Relaxed structures from a DFT study of these cases:
- a 2-atom Co cluster on bare β-Mo2N(001)
- a single Co adatom on bare β-Mo2N(001)
- a 3-atom Co cluster on bare β-Mo2N(001)
- a 4-atom Co cluster on bare β-Mo2N(001)
- a 5-atom Co cluster on bare β-Mo2N(001)
- a 6-atom Co cluster on bare β-Mo2N(001)

They can include metastable forms and reference structures, such as a clean host or a free molecule. Learned potentials proposed many of the starting structures, and made any amorphous part.

A slab (CoMo64N32, net moment 1.4 μB), relaxed in PBEsol with the first 48 atoms held:
97
Lattice="12.0144 0 0 0 12.0144 0 0 0 24.9" pbc="T T F"
Mo 3.004 0 2
Mo 9.011 0 2
Mo 0 3.004 2
Mo 6.007 3.004 2
Mo 3.004 6.007 2
Mo 9.011 6.007 2
Mo 0 9.011 2
Mo 6.007 9.011 2
N 4.505 1.502 2.11
N 10.513 1.502 2.11
N 1.502 4.505 2.11
N 7.509 4.505 2.11
N 4.505 7.509 2.11
N 10.513 7.509 2.11
N 1.502 10.513 2.11
N 7.509 10.513 2.11
Mo 0 0 2.221
Mo 6.007 0 2.221
Mo 3.004 3.004 2.221
Mo 9.011 3.004 2.221
Mo 0 6.007 2.221
Mo 6.007 6.007 2.221
Mo 3.004 9.011 2.221
Mo 9.011 9.011 2.221
Mo 1.502 1.502 3.975
Mo 7.509 1.502 3.975
Mo 4.505 4.505 3.975
Mo 10.513 4.505 3.975
Mo 1.502 7.509 3.975
Mo 7.509 7.509 3.975
Mo 4.505 10.513 3.975
Mo 10.513 10.513 3.975
N 3.004 0 4.085
N 9.011 0 4.085
N 0 3.004 4.085
N 6.007 3.004 4.085
N 3.004 6.007 4.085
N 9.011 6.007 4.085
N 0 9.011 4.085
N 6.007 9.011 4.085
Mo 4.505 1.502 4.196
Mo 10.513 1.502 4.196
Mo 1.502 4.505 4.196
Mo 7.509 4.505 4.196
Mo 4.505 7.509 4.196
Mo 10.513 7.509 4.196
Mo 1.502 10.513 4.196
Mo 7.509 10.513 4.196
N 1.508 1.496 6.059
N 7.511 1.504 6.057
N 4.507 4.507 6.057
N 10.511 4.507 6.055
N 1.5 7.508 6.057
N 7.51 7.508 6.055
N 4.499 10.519 6.059
N 10.511 10.511 6.057
Mo 6.007 0.004 6.16
Mo 3.007 3.004 6.16
Mo 9.02 3.011 6.154
Mo 6.014 6.016 6.154
Mo 12.007 5.998 6.154
Mo 3 9.011 6.16
Mo 9.002 9.004 6.154
Mo 0 12.011 6.16
Mo 3.004 0 6.271
Mo 9.011 0 6.264
Mo 0.018 2.986 6.256
Mo 6.001 2.997 6.263
Mo 3.004 6.007 6.265
Mo 9.011 6.007 6.294
Mo 0.006 9.017 6.263
Mo 5.989 9.029 6.256
Mo 4.507 1.504 7.941
Mo 10.52 1.495 7.943
Mo 1.508 4.498 7.943
Mo 4.5 7.517 7.943
Mo 1.5 10.511 7.941
Mo 7.501 10.518 7.943
Mo 1.503 1.501 8.032
Mo 7.504 1.496 8.029
Mo 4.5 4.5 8.03
Mo 7.491 4.487 8.022
Mo 1.508 7.514 8.029
Mo 10.531 7.527 8.022
Mo 4.504 10.514 8.032
Mo 10.518 10.519 8.029
Mo 10.54 4.478 8.058
Mo 7.482 7.535 8.057
N 5.997 0.005 8.318
N 3.008 2.994 8.318
N 9.02 2.954 8.279
N 0.05 5.999 8.278
N 5.958 6.017 8.279
N 2.999 9.021 8.318
N 9.002 9.06 8.279
N 0.01 12.01 8.318
Co 9.011 6.006 9.17

A slab (CoMo64N32, net moment 1.4 μB), relaxed in PBEsol with the first 48 atoms held:
97
Lattice="12.0144 0 0 0 12.0144 0 0 0 24.9" pbc="T T F"
Mo 3.004 0 2
Mo 9.011 0 2
Mo 0 3.004 2
Mo 6.007 3.004 2
Mo 3.004 6.007 2
Mo 9.011 6.007 2
Mo 0 9.011 2
Mo 6.007 9.011 2
N 4.505 1.502 2.11
N 10.513 1.502 2.11
N 1.502 4.505 2.11
N 7.509 4.505 2.11
N 4.505 7.509 2.11
N 10.513 7.509 2.11
N 1.502 10.513 2.11
N 7.509 10.513 2.11
Mo 0 0 2.221
Mo 6.007 0 2.221
Mo 3.004 3.004 2.221
Mo 9.011 3.004 2.221
Mo 0 6.007 2.221
Mo 6.007 6.007 2.221
Mo 3.004 9.011 2.221
Mo 9.011 9.011 2.221
Mo 1.502 1.502 3.975
Mo 7.509 1.502 3.975
Mo 4.505 4.505 3.975
Mo 10.513 4.505 3.975
Mo 1.502 7.509 3.975
Mo 7.509 7.509 3.975
Mo 4.505 10.513 3.975
Mo 10.513 10.513 3.975
N 3.004 0 4.085
N 9.011 0 4.085
N 0 3.004 4.085
N 6.007 3.004 4.085
N 3.004 6.007 4.085
N 9.011 6.007 4.085
N 0 9.011 4.085
N 6.007 9.011 4.085
Mo 4.505 1.502 4.196
Mo 10.513 1.502 4.196
Mo 1.502 4.505 4.196
Mo 7.509 4.505 4.196
Mo 4.505 7.509 4.196
Mo 10.513 7.509 4.196
Mo 1.502 10.513 4.196
Mo 7.509 10.513 4.196
N 1.5 1.504 6.056
N 7.511 1.503 6.057
N 4.504 4.504 6.057
N 10.515 4.504 6.056
N 1.501 7.507 6.057
N 7.503 7.515 6.06
N 4.512 10.507 6.06
N 10.514 10.514 6.057
Mo 0.009 0.008 6.154
Mo 6.011 0 6.16
Mo 2.996 2.995 6.154
Mo 9.018 3.012 6.154
Mo 6.003 6.008 6.16
Mo 12.006 6 6.154
Mo 3.004 9.007 6.16
Mo 9.011 9.015 6.16
Mo 0 3.004 6.295
Mo 6.007 3.004 6.265
Mo 3.01 6.014 6.263
Mo 8.993 6.025 6.256
Mo 0 9.011 6.265
Mo 6.007 9.011 6.272
Mo 3.021 11.997 6.256
Mo 9.004 12.008 6.263
Mo 4.512 1.496 7.942
Mo 7.503 4.511 7.942
Mo 4.504 7.508 7.939
Mo 10.507 7.515 7.942
Mo 1.507 10.507 7.942
Mo 7.51 10.514 7.939
Mo 7.502 1.495 8.03
Mo 10.494 1.483 8.021
Mo 1.521 4.524 8.021
Mo 4.513 4.513 8.03
Mo 1.509 7.516 8.03
Mo 7.509 7.509 8.033
Mo 4.505 10.513 8.033
Mo 10.506 10.506 8.03
Mo 1.529 1.474 8.058
Mo 10.486 4.533 8.058
N 3.053 2.996 8.278
N 8.961 3.011 8.278
N 6.003 6.018 8.32
N 12.007 6.057 8.278
N 3.014 9.007 8.32
N 9.001 9.015 8.32
N 0.008 11.965 8.278
N 6.011 12.004 8.32
Co 0 3.003 9.168

A slab (CoMo64N32, net moment 2.3 μB), relaxed in r2SCAN+rVV10 with the first 48 atoms held:
97
Lattice="12.0144 0 0 0 12.0144 0 0 0 24.9" pbc="T T F"
Mo 3.004 0 2
Mo 9.011 0 2
Mo 0 3.004 2
Mo 6.007 3.004 2
Mo 3.004 6.007 2
Mo 9.011 6.007 2
Mo 0 9.011 2
Mo 6.007 9.011 2
N 4.505 1.502 2.11
N 10.513 1.502 2.11
N 1.502 4.505 2.11
N 7.509 4.505 2.11
N 4.505 7.509 2.11
N 10.513 7.509 2.11
N 1.502 10.513 2.11
N 7.509 10.513 2.11
Mo 0 0 2.221
Mo 6.007 0 2.221
Mo 3.004 3.004 2.221
Mo 9.011 3.004 2.221
Mo 0 6.007 2.221
Mo 6.007 6.007 2.221
Mo 3.004 9.011 2.221
Mo 9.011 9.011 2.221
Mo 1.502 1.502 3.975
Mo 7.509 1.502 3.975
Mo 4.505 4.505 3.975
Mo 10.513 4.505 3.975
Mo 1.502 7.509 3.975
Mo 7.509 7.509 3.975
Mo 4.505 10.513 3.975
Mo 10.513 10.513 3.975
N 3.004 0 4.085
N 9.011 0 4.085
N 0 3.004 4.085
N 6.007 3.004 4.085
N 3.004 6.007 4.085
N 9.011 6.007 4.085
N 0 9.011 4.085
N 6.007 9.011 4.085
Mo 4.505 1.502 4.196
Mo 10.513 1.502 4.196
Mo 1.502 4.505 4.196
Mo 7.509 4.505 4.196
Mo 4.505 7.509 4.196
Mo 10.513 7.509 4.196
Mo 1.502 10.513 4.196
Mo 7.509 10.513 4.196
N 1.496 1.504 6.077
N 7.509 1.502 6.071
N 4.501 4.501 6.072
N 10.514 4.5 6.077
N 1.498 7.505 6.072
N 7.501 7.513 6.078
N 4.51 10.504 6.078
N 10.513 10.513 6.071
Mo 0.007 0.01 6.169
Mo 6.011 0.001 6.181
Mo 2.993 2.994 6.169
Mo 9.021 3.011 6.169
Mo 6.002 6.006 6.181
Mo 12.005 5.996 6.169
Mo 3.003 9.006 6.181
Mo 9.012 9.015 6.181
Mo 0 3.003 6.327
Mo 6.006 3.002 6.299
Mo 3.01 6.014 6.293
Mo 8.997 6.018 6.289
Mo 6.005 9.009 6.304
Mo 12.013 9.009 6.299
Mo 3.015 12 6.289
Mo 9.001 12.004 6.293
Mo 4.513 1.494 7.962
Mo 10.505 1.495 8.029
Mo 1.509 4.512 8.029
Mo 7.499 4.511 7.961
Mo 4.503 7.506 7.96
Mo 10.505 7.516 7.962
Mo 1.507 10.503 7.961
Mo 7.51 10.514 7.96
Mo 1.52 1.483 8.092
Mo 7.499 1.482 8.059
Mo 4.515 4.524 8.059
Mo 10.494 4.523 8.092
Mo 1.52 7.518 8.059
Mo 7.518 7.497 8.065
Mo 4.493 10.522 8.066
Mo 10.492 10.502 8.059
N 3.058 2.997 8.304
N 8.954 3.008 8.304
N 12.008 6.062 8.305
N 0.004 11.957 8.304
N 6.004 6.021 8.37
N 3.017 9.008 8.37
N 8.995 9.012 8.37
N 6.008 11.999 8.37
Co 0.003 3.003 9.44

A slab (CoMo64N32, net moment 1.6 μB), relaxed in RPBE with the first 48 atoms held:
97
Lattice="12.0144 0 0 0 12.0144 0 0 0 24.9" pbc="T T F"
Mo 3.004 0 2
Mo 9.011 0 2
Mo 0 3.004 2
Mo 6.007 3.004 2
Mo 3.004 6.007 2
Mo 9.011 6.007 2
Mo 0 9.011 2
Mo 6.007 9.011 2
N 4.505 1.502 2.11
N 10.513 1.502 2.11
N 1.502 4.505 2.11
N 7.509 4.505 2.11
N 4.505 7.509 2.11
N 10.513 7.509 2.11
N 1.502 10.513 2.11
N 7.509 10.513 2.11
Mo 0 0 2.221
Mo 6.007 0 2.221
Mo 3.004 3.004 2.221
Mo 9.011 3.004 2.221
Mo 0 6.007 2.221
Mo 6.007 6.007 2.221
Mo 3.004 9.011 2.221
Mo 9.011 9.011 2.221
Mo 1.502 1.502 3.975
Mo 7.509 1.502 3.975
Mo 4.505 4.505 3.975
Mo 10.513 4.505 3.975
Mo 1.502 7.509 3.975
Mo 7.509 7.509 3.975
Mo 4.505 10.513 3.975
Mo 10.513 10.513 3.975
N 3.004 0 4.085
N 9.011 0 4.085
N 0 3.004 4.085
N 6.007 3.004 4.085
N 3.004 6.007 4.085
N 9.011 6.007 4.085
N 0 9.011 4.085
N 6.007 9.011 4.085
Mo 4.505 1.502 4.196
Mo 10.513 1.502 4.196
Mo 1.502 4.505 4.196
Mo 7.509 4.505 4.196
Mo 4.505 7.509 4.196
Mo 10.513 7.509 4.196
Mo 1.502 10.513 4.196
Mo 7.509 10.513 4.196
N 1.498 1.506 6.131
N 7.51 1.503 6.124
N 4.504 4.504 6.124
N 10.517 4.501 6.131
N 1.5 7.508 6.124
N 7.503 7.515 6.128
N 4.511 10.507 6.128
N 10.514 10.514 6.124
Mo 0.008 0.008 6.247
Mo 2.995 2.996 6.247
Mo 9.019 3.011 6.247
Mo 12.007 5.999 6.247
Mo 6.011 -0.001 6.251
Mo 3.011 6.015 6.344
Mo 6.003 6.008 6.251
Mo 8.996 6.022 6.343
Mo 3.004 9.007 6.251
Mo 9.01 9.015 6.25
Mo 3.018 12 6.343
Mo 9.003 12.007 6.344
Mo 0 3.004 6.377
Mo 6.007 3.004 6.351
Mo 0 9.011 6.351
Mo 6.007 9.011 6.356
Mo 4.51 1.495 8.061
Mo 7.505 1.49 8.135
Mo 10.506 1.495 8.14
Mo 1.508 4.512 8.141
Mo 4.51 4.517 8.135
Mo 7.505 4.512 8.06
Mo 1.514 7.513 8.135
Mo 4.503 7.506 8.059
Mo 7.512 7.506 8.139
Mo 10.506 7.514 8.06
Mo 1.508 10.508 8.06
Mo 4.502 10.516 8.139
Mo 7.512 10.515 8.059
Mo 10.501 10.508 8.135
Mo 1.508 1.496 8.174
Mo 10.506 4.512 8.174
N 3.055 2.996 8.429
N 8.959 3.011 8.429
N 12.007 6.059 8.429
N 0.008 11.963 8.429
N 6.003 6.018 8.477
N 3.015 9.007 8.477
N 9 9.015 8.477
N 6.011 12.003 8.477
Co 0 3.004 9.498

A slab (Co2Mo64N32, net moment 1.4 μB), relaxed in PBEsol with the first 48 atoms held:
98
Lattice="12.0144 0 0 0 12.0144 0 0 0 24.9" pbc="T T F"
Mo 3.004 0 2
Mo 9.011 0 2
Mo 0 3.004 2
Mo 6.007 3.004 2
Mo 3.004 6.007 2
Mo 9.011 6.007 2
Mo 0 9.011 2
Mo 6.007 9.011 2
N 4.505 1.502 2.11
N 10.513 1.502 2.11
N 1.502 4.505 2.11
N 7.509 4.505 2.11
N 4.505 7.509 2.11
N 10.513 7.509 2.11
N 1.502 10.513 2.11
N 7.509 10.513 2.11
Mo 0 0 2.221
Mo 6.007 0 2.221
Mo 3.004 3.004 2.221
Mo 9.011 3.004 2.221
Mo 0 6.007 2.221
Mo 6.007 6.007 2.221
Mo 3.004 9.011 2.221
Mo 9.011 9.011 2.221
Mo 1.502 1.502 3.975
Mo 7.509 1.502 3.975
Mo 4.505 4.505 3.975
Mo 10.513 4.505 3.975
Mo 1.502 7.509 3.975
Mo 7.509 7.509 3.975
Mo 4.505 10.513 3.975
Mo 10.513 10.513 3.975
N 3.004 0 4.085
N 9.011 0 4.085
N 0 3.004 4.085
N 6.007 3.004 4.085
N 3.004 6.007 4.085
N 9.011 6.007 4.085
N 0 9.011 4.085
N 6.007 9.011 4.085
Mo 4.505 1.502 4.196
Mo 10.513 1.502 4.196
Mo 1.502 4.505 4.196
Mo 7.509 4.505 4.196
Mo 4.505 7.509 4.196
Mo 10.513 7.509 4.196
Mo 1.502 10.513 4.196
Mo 7.509 10.513 4.196
N 1.504 1.493 6.043
N 10.512 10.507 6.046
N 7.525 1.506 6.068
N 4.495 4.503 6.053
N 10.51 4.491 6.096
Mo 5.972 6.04 6.145
N 1.501 7.503 6.055
N 7.493 7.517 6.055
Mo 3.009 9.012 6.147
Mo 9.002 9.017 6.149
N 4.517 10.512 6.055
Mo 0.055 11.983 6.116
Mo 6.022 0.004 6.16
Mo 2.998 2.994 6.155
Mo 9.042 2.98 6.215
Mo 0.012 5.985 6.158
Mo 8.979 6.024 6.248
Mo 0.012 9.018 6.243
Mo -0.001 2.997 6.319
Mo 5.99 2.998 6.251
Mo 3.017 6.034 6.255
Mo 6.001 9.016 6.27
Mo 3.029 11.998 6.251
Mo 8.983 11.99 6.259
Mo 4.521 1.501 7.945
Mo 7.424 4.579 7.936
Mo 4.481 7.523 7.944
Mo 10.498 7.535 7.93
Mo 1.504 10.492 7.944
Mo 7.506 10.522 7.945
Mo 7.447 1.478 8.049
Mo 1.536 4.528 8.03
Mo 4.521 4.514 8.025
Mo 1.493 7.548 8.027
Mo 7.51 7.517 8.029
Mo 4.491 10.514 8.029
Mo 10.498 10.483 8.017
Mo 10.55 1.321 8.054
Mo 1.551 1.482 8.052
Mo 10.507 4.744 8.111
N 3.063 2.996 8.279
N 8.729 3.118 8.285
N 0.024 6.11 8.318
N 5.949 6.081 8.324
N 3.006 9.022 8.32
N 8.994 9.016 8.312
N 0.037 11.927 8.27
N 5.977 11.974 8.333
Co 11.962 3.047 9.006
Co 9.802 2.83 9.662

A slab (Co2Mo64N32, net moment 1.2 μB), relaxed in PBEsol with the first 48 atoms held:
98
Lattice="12.0144 0 0 0 12.0144 0 0 0 24.9" pbc="T T F"
Mo 3.004 0 2
Mo 9.011 0 2
Mo 0 3.004 2
Mo 6.007 3.004 2
Mo 3.004 6.007 2
Mo 9.011 6.007 2
Mo 0 9.011 2
Mo 6.007 9.011 2
N 4.505 1.502 2.11
N 10.513 1.502 2.11
N 1.502 4.505 2.11
N 7.509 4.505 2.11
N 4.505 7.509 2.11
N 10.513 7.509 2.11
N 1.502 10.513 2.11
N 7.509 10.513 2.11
Mo 0 0 2.221
Mo 6.007 0 2.221
Mo 3.004 3.004 2.221
Mo 9.011 3.004 2.221
Mo 0 6.007 2.221
Mo 6.007 6.007 2.221
Mo 3.004 9.011 2.221
Mo 9.011 9.011 2.221
Mo 1.502 1.502 3.975
Mo 7.509 1.502 3.975
Mo 4.505 4.505 3.975
Mo 10.513 4.505 3.975
Mo 1.502 7.509 3.975
Mo 7.509 7.509 3.975
Mo 4.505 10.513 3.975
Mo 10.513 10.513 3.975
N 3.004 0 4.085
N 9.011 0 4.085
N 0 3.004 4.085
N 6.007 3.004 4.085
N 3.004 6.007 4.085
N 9.011 6.007 4.085
N 0 9.011 4.085
N 6.007 9.011 4.085
Mo 4.505 1.502 4.196
Mo 10.513 1.502 4.196
Mo 1.502 4.505 4.196
Mo 7.509 4.505 4.196
Mo 4.505 7.509 4.196
Mo 10.513 7.509 4.196
Mo 1.502 10.513 4.196
Mo 7.509 10.513 4.196
N 1.488 7.531 6.04
N 4.507 10.52 6.045
Mo 12.007 0.002 6.147
N 1.506 1.51 6.057
N 7.527 1.491 6.055
Mo 9.053 2.963 6.142
N 4.5 4.529 6.111
N 10.527 4.506 6.056
N 7.495 7.505 6.074
Mo 2.947 9.054 6.106
N 10.498 10.515 6.056
Mo 2.992 3.046 6.174
Mo 6.047 2.986 6.241
Mo 0.004 6.015 6.158
Mo 5.975 6.025 6.217
Mo 8.99 9.005 6.165
Mo 2.981 12.001 6.241
Mo 6.02 12.005 6.151
Mo 12.004 2.973 6.255
Mo 2.985 6.026 6.313
Mo 9.032 6.013 6.254
Mo 6.038 9.037 6.258
Mo 11.987 9.031 6.253
Mo 9.016 12.007 6.271
Mo 4.519 1.479 7.926
Mo 10.535 1.486 7.942
Mo 7.612 4.417 7.926
Mo 10.489 7.511 7.941
Mo 1.492 10.534 7.94
Mo 7.507 10.495 7.944
Mo 1.516 1.46 8.028
Mo 7.498 1.498 8.03
Mo 1.483 4.485 8.031
Mo 10.506 4.508 8.027
Mo 1.444 7.5 8.046
Mo 4.448 7.711 8.046
Mo 10.519 10.511 8.028
Mo 4.513 10.554 8.015
Mo 4.554 4.239 8.121
Mo 7.565 7.526 8.056
N 2.979 2.9 8.335
N 9.079 2.927 8.326
N 6.291 5.846 8.285
N 11.959 6.014 8.292
N 9.036 9.045 8.341
N 2.947 9.107 8.265
N 6.023 12.01 8.314
N 12.008 12.004 8.323
Co 3.109 5.942 8.974
Co 5.262 6.295 9.641

A slab (Co2Mo64N32), relaxed in PBEsol with the first 48 atoms held:
98
Lattice="12.0144 0 0 0 12.0144 0 0 0 24.9" pbc="T T F"
Mo 3.004 0 2
Mo 9.011 0 2
Mo 0 3.004 2
Mo 6.007 3.004 2
Mo 3.004 6.007 2
Mo 9.011 6.007 2
Mo 0 9.011 2
Mo 6.007 9.011 2
N 4.505 1.502 2.11
N 10.513 1.502 2.11
N 1.502 4.505 2.11
N 7.509 4.505 2.11
N 4.505 7.509 2.11
N 10.513 7.509 2.11
N 1.502 10.513 2.11
N 7.509 10.513 2.11
Mo 0 0 2.221
Mo 6.007 0 2.221
Mo 3.004 3.004 2.221
Mo 9.011 3.004 2.221
Mo 0 6.007 2.221
Mo 6.007 6.007 2.221
Mo 3.004 9.011 2.221
Mo 9.011 9.011 2.221
Mo 1.502 1.502 3.975
Mo 7.509 1.502 3.975
Mo 4.505 4.505 3.975
Mo 10.513 4.505 3.975
Mo 1.502 7.509 3.975
Mo 7.509 7.509 3.975
Mo 4.505 10.513 3.975
Mo 10.513 10.513 3.975
N 3.004 0 4.085
N 9.011 0 4.085
N 0 3.004 4.085
N 6.007 3.004 4.085
N 3.004 6.007 4.085
N 9.011 6.007 4.085
N 0 9.011 4.085
N 6.007 9.011 4.085
Mo 4.505 1.502 4.196
Mo 10.513 1.502 4.196
Mo 1.502 4.505 4.196
Mo 7.509 4.505 4.196
Mo 4.505 7.509 4.196
Mo 10.513 7.509 4.196
Mo 1.502 10.513 4.196
Mo 7.509 10.513 4.196
N 7.507 1.509 6.045
N 10.537 4.487 6.043
N 1.505 7.515 6.042
N 4.493 10.53 6.047
Mo 5.966 0.036 6.11
N 1.508 1.488 6.054
Mo 3.015 2.975 6.141
N 4.512 4.499 6.06
Mo 0.054 5.943 6.111
N 7.53 7.516 6.132
Mo 2.997 9.023 6.146
N 10.509 10.508 6.08
Mo 12.009 12.005 6.145
Mo 9.025 0.04 6.249
Mo 9.012 3.019 6.162
Mo 2.973 5.96 6.228
Mo 6.039 5.977 6.171
Mo 5.998 9.047 6.226
Mo 9.015 9.003 6.242
Mo 3.009 0.003 6.273
Mo 0.009 2.977 6.26
Mo 5.973 2.98 6.254
Mo 9.022 5.976 6.273
Mo 0.043 9.079 6.252
Mo 4.505 1.487 7.942
Mo 10.523 1.533 7.929
Mo 1.515 4.476 7.939
Mo 4.393 7.466 7.925
Mo 10.727 7.477 7.918
Mo 1.521 10.499 7.939
Mo 1.502 1.502 8.02
Mo 7.496 1.535 8.012
Mo 4.422 4.457 8.03
Mo 7.463 4.508 8.025
Mo 1.542 7.476 8.009
Mo 4.544 10.449 8.019
Mo 7.543 10.641 8.038
Mo 10.495 4.462 8.052
Mo 7.063 7.535 8.11
Mo 10.549 10.664 8.107
N 0.058 0.032 8.324
N 5.967 0.022 8.283
N 2.981 2.955 8.331
N 9.002 2.972 8.303
N 0.105 5.921 8.283
N 5.813 5.906 8.347
N 2.995 9.016 8.321
Co 8.924 6.276 8.788
Co 9.005 8.658 8.913
N 9.003 10.408 9.272

A slab (Co2Mo64N32, net moment 3.4 μB), relaxed in r2SCAN+rVV10 with the first 48 atoms held:
98
Lattice="12.0144 0 0 0 12.0144 0 0 0 24.9" pbc="T T F"
Mo 3.004 0 2
Mo 9.011 0 2
Mo 0 3.004 2
Mo 6.007 3.004 2
Mo 3.004 6.007 2
Mo 9.011 6.007 2
Mo 0 9.011 2
Mo 6.007 9.011 2
N 4.505 1.502 2.11
N 10.513 1.502 2.11
N 1.502 4.505 2.11
N 7.509 4.505 2.11
N 4.505 7.509 2.11
N 10.513 7.509 2.11
N 1.502 10.513 2.11
N 7.509 10.513 2.11
Mo 0 0 2.221
Mo 6.007 0 2.221
Mo 3.004 3.004 2.221
Mo 9.011 3.004 2.221
Mo 0 6.007 2.221
Mo 6.007 6.007 2.221
Mo 3.004 9.011 2.221
Mo 9.011 9.011 2.221
Mo 1.502 1.502 3.975
Mo 7.509 1.502 3.975
Mo 4.505 4.505 3.975
Mo 10.513 4.505 3.975
Mo 1.502 7.509 3.975
Mo 7.509 7.509 3.975
Mo 4.505 10.513 3.975
Mo 10.513 10.513 3.975
N 3.004 0 4.085
N 9.011 0 4.085
N 0 3.004 4.085
N 6.007 3.004 4.085
N 3.004 6.007 4.085
N 9.011 6.007 4.085
N 0 9.011 4.085
N 6.007 9.011 4.085
Mo 4.505 1.502 4.196
Mo 10.513 1.502 4.196
Mo 1.502 4.505 4.196
Mo 7.509 4.505 4.196
Mo 4.505 7.509 4.196
Mo 10.513 7.509 4.196
Mo 1.502 10.513 4.196
Mo 7.509 10.513 4.196
N 1.505 1.506 6.07
N 7.519 1.488 6.074
N 4.507 4.516 6.092
N 10.522 4.503 6.069
N 1.502 7.506 6.07
N 7.498 7.502 6.094
Mo 2.961 9.037 6.11
N 4.505 10.516 6.06
N 10.501 10.511 6.075
Mo 0 0.001 6.172
Mo 3.01 3.023 6.172
Mo 9.044 2.974 6.167
Mo 0.009 6.016 6.171
Mo 5.985 6.019 6.177
Mo 8.99 9.001 6.19
Mo 6.014 12.009 6.18
Mo 3.006 0.006 6.29
Mo 6.022 2.981 6.286
Mo 12.002 2.978 6.284
Mo 2.996 5.995 6.329
Mo 9.022 6.006 6.299
Mo 6.026 9.027 6.29
Mo 11.989 9.018 6.284
Mo 9.011 11.999 6.304
Mo 4.524 1.514 7.957
Mo 10.531 1.484 7.961
Mo 7.597 4.427 7.951
Mo 1.534 4.521 8.035
Mo 10.495 7.505 7.964
Mo 4.444 7.626 8.029
Mo 1.495 10.525 7.953
Mo 4.525 10.541 8.044
Mo 7.51 10.502 7.966
Mo 1.492 1.477 8.056
Mo 7.499 1.501 8.062
Mo 4.513 4.421 8.114
Mo 10.52 4.491 8.055
Mo 1.46 7.502 8.079
Mo 7.537 7.537 8.096
Mo 10.527 10.493 8.062
N 2.989 2.925 8.328
N 6.19 5.837 8.274
N 11.963 6.007 8.327
N 2.963 9.083 8.269
N 9.071 2.937 8.376
N 9.022 9.032 8.388
N 6.02 12.011 8.368
N 12.006 12.004 8.371
Co 3.042 6 9.495
Co 5.393 6.466 9.834

A slab (Co2Mo64N32, net moment 2.5 μB), relaxed in RPBE with the first 48 atoms held:
98
Lattice="12.0144 0 0 0 12.0144 0 0 0 24.9" pbc="T T F"
Mo 3.004 0 2
Mo 9.011 0 2
Mo 0 3.004 2
Mo 6.007 3.004 2
Mo 3.004 6.007 2
Mo 9.011 6.007 2
Mo 0 9.011 2
Mo 6.007 9.011 2
N 4.505 1.502 2.11
N 10.513 1.502 2.11
N 1.502 4.505 2.11
N 7.509 4.505 2.11
N 4.505 7.509 2.11
N 10.513 7.509 2.11
N 1.502 10.513 2.11
N 7.509 10.513 2.11
Mo 0 0 2.221
Mo 6.007 0 2.221
Mo 3.004 3.004 2.221
Mo 9.011 3.004 2.221
Mo 0 6.007 2.221
Mo 6.007 6.007 2.221
Mo 3.004 9.011 2.221
Mo 9.011 9.011 2.221
Mo 1.502 1.502 3.975
Mo 7.509 1.502 3.975
Mo 4.505 4.505 3.975
Mo 10.513 4.505 3.975
Mo 1.502 7.509 3.975
Mo 7.509 7.509 3.975
Mo 4.505 10.513 3.975
Mo 10.513 10.513 3.975
N 3.004 0 4.085
N 9.011 0 4.085
N 0 3.004 4.085
N 6.007 3.004 4.085
N 3.004 6.007 4.085
N 9.011 6.007 4.085
N 0 9.011 4.085
N 6.007 9.011 4.085
Mo 4.505 1.502 4.196
Mo 10.513 1.502 4.196
Mo 1.502 4.505 4.196
Mo 7.509 4.505 4.196
Mo 4.505 7.509 4.196
Mo 10.513 7.509 4.196
Mo 1.502 10.513 4.196
Mo 7.509 10.513 4.196
N 1.503 1.503 6.123
N 7.521 1.495 6.124
N 10.523 4.507 6.12
N 1.508 7.506 6.117
N 7.495 7.505 6.14
N 4.507 10.518 6.111
N 10.501 10.512 6.124
Mo 6.012 -0.001 6.244
Mo 3.007 3.022 6.247
Mo 9.036 2.982 6.235
N 4.506 4.522 6.163
Mo 2.964 9.03 6.2
Mo 12.01 12.011 6.241
Mo 3.002 0.003 6.333
Mo 6.032 2.993 6.341
Mo 12.003 2.98 6.335
Mo 0.012 6.014 6.25
Mo 5.975 6.033 6.294
Mo 9.018 6.005 6.343
Mo 6.022 9.028 6.342
Mo 8.994 9.005 6.251
Mo 11.989 9.024 6.333
Mo 3 6.003 6.412
Mo 9.015 12.008 6.355
Mo 4.524 1.501 8.049
Mo 1.507 1.477 8.131
Mo 7.51 1.495 8.135
Mo 10.534 1.494 8.058
Mo 7.572 4.448 8.057
Mo 1.489 4.49 8.139
Mo 10.506 4.496 8.128
Mo 10.5 7.515 8.057
Mo 1.503 10.532 8.052
Mo 4.523 10.532 8.118
Mo 7.511 10.505 8.058
Mo 10.53 10.508 8.135
Mo 4.502 4.378 8.218
Mo 1.475 7.529 8.161
Mo 7.546 7.533 8.159
Mo 4.489 7.622 8.174
N 11.954 6.019 8.434
N 2.981 9.083 8.407
N 2.987 2.923 8.46
N 9.057 2.948 8.481
N 6.211 5.898 8.455
N 9.029 9.041 8.488
N 6.019 12.011 8.471
N 12.013 12.01 8.479
Co 2.973 5.98 9.423
Co 5.207 6.247 9.965
